Relaxed surfaces of BiDy3Cs4Se2S6 (R-3m)

Miller indices refer to the conventional cell with roughly a = 8.3 Å, c = 24.4 Å. A slab's termination, or an adsorbate's site, needn't be the most stable one. Unless it was free, the lattice is the bulk crystal's, which may come from another functional.

A (01-12) slab (2 Bi, 8 Cs, 6 Dy, 12 S and 4 Se atoms), relaxed in r2SCAN with the first 16 atoms held:
32
Lattice="8.3022 0 0 0 9.4478 0 0 0 26.225" pbc="T T F"
S 2.022 7.688 11.209
S 6.28 7.688 11.209
Cs 0 1.076 11.524
Cs 4.151 1.076 11.524
Dy 0 5.8 11.524
Bi 4.151 5.8 11.524
S 2.022 3.912 11.839
S 6.28 3.912 11.839
S 4.151 5.817 14.387
Se 0 5.937 14.386
Dy 2.076 3.976 14.622
Dy 6.227 3.976 14.622
Cs 2.076 8.7 14.622
Cs 6.227 8.7 14.622
Se 4.151 2.016 14.859
S 0 2.135 14.858
Cs 2.089 2.968 8.03
Cs 6.214 2.968 8.03
Se 4.151 0.079 8.052
S 0 9.429 8.226
Se 0 5.713 8.598
S 4.151 5.835 8.649
Dy 2.063 7.718 8.614
Dy 6.239 7.718 8.614
S 2.176 4.004 17.37
S 6.126 4.004 17.37
Bi 0 1.99 17.508
Dy 4.151 2.091 17.543
S 2.11 0.282 17.891
S 6.192 0.282 17.891
Cs 4.151 6.779 17.938
Cs 0 6.706 18.082

A (01-18) slab (4 Bi, 16 Cs, 12 Dy, 24 S and 8 Se atoms), relaxed in r2SCAN with the first 24 atoms held:
64
Lattice="8.3022 0 0 0 20.83 0 0 0 27.6209" pbc="T T F"
S 0 13.499 11.906
Se 4.151 13.596 11.976
Dy 0 8.57 12.405
Bi 4.151 8.57 12.405
Cs 0 18.985 12.405
Cs 4.151 18.985 12.405
Se 4.151 3.545 12.834
S 0 3.642 12.905
S 2.022 10.275 13.275
S 6.28 10.275 13.275
Dy 2.076 5.261 13.81
Dy 6.227 5.261 13.81
Cs 2.076 15.676 13.81
Cs 6.227 15.676 13.81
S 2.129 0.248 14.346
S 6.173 0.248 14.346
S 4.151 6.881 14.716
Se 0 6.978 14.787
Bi 0 1.952 15.216
Dy 4.151 1.952 15.216
Cs 0 12.368 15.216
Cs 4.151 12.368 15.216
Se 0 17.757 15.644
S 4.151 17.854 15.715
Cs 5.896 10.598 7.242
Dy 2.222 19.013 8.63
S 2.213 13.467 8.765
S 6.166 13.464 8.766
Se 0.08 20.421 8.943
S 4.024 20.515 9.336
Cs 4.146 5.31 9.702
Dy 4.161 15.05 9.736
Cs 0.002 5.066 9.788
Bi 8.122 14.997 9.768
Se 8.25 10.076 9.96
S 4.189 10.171 10.13
S 2.222 16.958 10.268
S 6.192 16.655 10.597
Dy 2.092 11.788 10.809
Cs 6.286 1.361 10.995
Dy 6.229 11.784 11.01
Cs 1.959 1.557 11.081
S 6.291 6.842 11.561
S 2.015 6.854 11.561
S 2.14 3.681 16.06
S 6.166 3.669 16.06
Cs 6.11 8.966 16.54
Cs 2.135 9.161 16.626
Dy 2.078 19.569 16.611
Dy 6.243 19.565 16.812
S 2.041 14.698 17.024
S 6.373 14.395 17.353
S 0.038 0.352 17.491
Se 4.099 0.447 17.661
Cs 4.153 5.457 17.832
Cs 8.297 5.213 17.919
Dy 0.01 16.303 17.885
Bi 3.971 16.356 17.853
S 8.175 10.838 18.285
Se 4.231 10.932 18.678
S 2.015 17.889 18.855
S 6.364 17.886 18.856
Dy 6.373 12.34 18.991
Cs 1.745 20.755 20.379

A (0001) slab (2 Bi, 8 Cs, 6 Dy, 12 S and 4 Se atoms), relaxed in r2SCAN with the first 12 atoms held:
32
Lattice="8.3022 0 0 -4.1511 7.1899 0 0 0 32.6632" pbc="T T F"
S -2.022 3.626 13.728
S 2.022 3.626 13.728
S 0 7.128 13.728
Se 0 0 13.83
Cs 2.076 1.198 16.332
Cs 6.227 1.198 16.332
Cs 0 4.793 16.332
Cs 4.151 4.793 16.332
Se 4.151 2.397 18.833
S 0 2.458 18.935
S -2.022 5.961 18.935
S 2.022 5.961 18.935
Cs 2.186 3.431 8.562
Cs 6.116 3.431 8.562
Se 0 4.808 10.623
S 2.025 1.169 10.83
S 6.277 1.169 10.83
S 4.151 4.841 10.781
Dy -2.078 6 12.242
Dy 2.078 6 12.242
Bi 4.151 2.345 12.28
Dy 0 2.397 12.28
Dy -2.055 3.612 20.405
Dy 2.055 3.612 20.405
Bi 4.151 7.126 20.368
Dy 0 7.155 20.439
S 2.15 1.227 21.846
S 6.152 1.227 21.846
S 4.151 4.761 21.824
Se 0 4.761 22.077
Cs 0 1.992 24.089
Cs 4.151 2.498 24.064

A (02-21) slab (3 Bi, 12 Cs, 9 Dy, 18 S and 6 Se atoms), relaxed in r2SCAN with the first 20 atoms held:
48
Lattice="8.3022 0 0 -4.1511 16.4586 0 0 0 27.0499" pbc="T T F"
Cs 2.076 3.853 11.747
Cs 6.227 3.853 11.747
Cs 0 12.082 11.747
Cs 4.151 12.082 11.747
S -2.022 9.336 12.523
S 2.022 9.336 12.523
S 0 1.093 12.614
Se 4.151 1.204 12.568
Dy 0 7.706 13.525
Bi 4.151 7.706 13.525
Dy -2.076 15.935 13.525
Dy 2.076 15.935 13.525
S 0 14.318 14.436
S 2.022 6.076 14.527
S 6.28 6.076 14.527
Se 4.151 14.208 14.482
Cs 0 3.329 15.303
Cs 4.151 3.329 15.303
Cs -2.076 11.559 15.303
Cs 2.076 11.559 15.303
Cs -0.015 3.77 7.815
Cs 1.9 12.179 7.87
Se 4.131 9.728 8.859
S 2.076 1.5 9.108
S 6.226 1.482 9.108
S 0.037 9.693 9.097
Dy 4.144 0.049 10.149
Bi 0.017 0.114 10.142
Dy 2.082 8.331 10.134
Dy -2.063 8.392 10.106
Se -0.012 6.448 10.794
S 4.171 6.632 10.997
S 1.935 14.738 10.998
S -1.945 14.788 11.077
S 6.323 0.625 15.962
S 1.967 0.672 16.037
Se -0.009 8.912 16.092
S 4.175 8.885 16.402
Dy 2.094 7.097 16.934
Bi 0.014 15.241 16.931
Dy 4.143 15.405 16.883
Dy 6.23 7.04 16.961
S -2.14 13.925 17.929
S 2.136 13.909 17.929
S 0.038 5.795 18.021
Se 4.133 5.577 18.11
Cs 4.166 11.495 19.114
Cs 1.852 3.273 19.237
